Relaxed surfaces of NbMn2Si (Fm-3m)

Miller indices refer to the conventional cell with roughly a = 5.8 Å. A slab's termination, or an adsorbate's site, needn't be the most stable one. Unless it was free, the lattice is the bulk crystal's, which may come from another functional.

A (110) slab (10 Mn, 5 Nb and 5 Si atoms, net moment 12.4 μB), relaxed in r2SCAN+rVV10:
20
Lattice="4.1168 0 0 0 5.8221 0 0 0 23.0137" pbc="T T F"
Mn 2.058 1.451 7.347
Nb 0 2.911 7.279
Mn 2.058 4.371 7.347
Si 0 0 7.464
Mn 0 1.497 9.404
Mn 0 4.325 9.404
Nb 2.058 0 9.471
Si 2.058 2.911 9.467
Si 0 0 11.507
Mn 2.058 1.444 11.507
Nb 0 2.911 11.507
Mn 2.058 4.378 11.507
Nb 2.058 0 13.543
Si 2.058 2.911 13.546
Mn 0 1.497 13.61
Mn 0 4.325 13.61
Si 0 0 15.55
Mn 2.058 1.451 15.667
Nb 0 2.911 15.734
Mn 2.058 4.371 15.667

A (100) slab (8 Mn, 4 Nb and 4 Si atoms, net moment 9.3 μB), relaxed in r2SCAN+rVV10 with the first 8 atoms held:
16
Lattice="4.1168 0 0 0 4.1168 0 0 0 24.9687" pbc="T T F"
Mn 2.058 0 10.301
Mn 0 2.058 10.301
Si 0 0 11.757
Nb 2.058 2.058 11.757
Mn 2.058 0 13.212
Mn 0 2.058 13.212
Nb 0 0 14.668
Si 2.058 2.058 14.668
Mn 2.058 0 7.148
Mn 0 2.058 7.148
Nb 0 0 8.826
Si 2.058 2.058 8.895
Mn 2.058 0 16.188
Mn 0 2.058 16.188
Si 0 0 17.483
Nb 2.058 2.058 17.6
